Relaxed crystal structures

NaCaIn4 (P-6m2), relaxed in r2SCAN:
{"group": "P-6m2", "cell": {"a": 4.904, "c": 7.702}, "sites": [["Ca", "1a", 0, 0, 0], ["Na", "1b", 0, 0, 0.5], ["In", "2h", "1/3", "2/3", 0.2043], ["In", "2i", "2/3", "1/3", 0.2998]]}

Ca2PtIn8 (P4/mmm), relaxed in r2SCAN:
{"group": "P4/mmm", "cell": {"a": 4.704, "c": 12.123}, "sites": [["Ca", "2g", 0, 0, 0.3087], ["Pt", "1a", 0, 0, 0], ["In", "2e", 0, 0.5, 0.5], ["In", "2h", 0.5, 0.5, 0.3025], ["In", "4i", 0, 0.5, 0.1247]]}

Ca3YIn4 (P4/mmm), relaxed in r2SCAN:
{"group": "P4/mmm", "cell": {"a": 3.8, "c": 15.389}, "sites": [["Ca", "1a", 0, 0, 0], ["Ca", "2g", 0, 0, 0.2525], ["Y", "1b", 0, 0, 0.5], ["In", "2h", 0.5, 0.5, 0.1276], ["In", "2h", 0.5, 0.5, 0.3798]]}

Ca3YIn4 (Im-3m), relaxed in r2SCAN:
{"group": "Im-3m", "cell": {"a": 7.625}, "sites": [["Y", "2a", 0, 0, 0], ["Ca", "6b", 0, 0.5, 0.5], ["In", "8c", 0.25, 0.25, 0.25]]}

Ca2In3Sn3 (R-3m), relaxed in r2SCAN:
{"group": "R-3m", "cell": {"a": 6.69, "c": 16.296}, "sites": [["Ca", "3a", 0, 0, 0], ["Ca", "3b", 0, 0, 0.5], ["In", "9e", 0.5, 0, 0], ["Sn", "9d", 0.5, 0, 0.5]]}
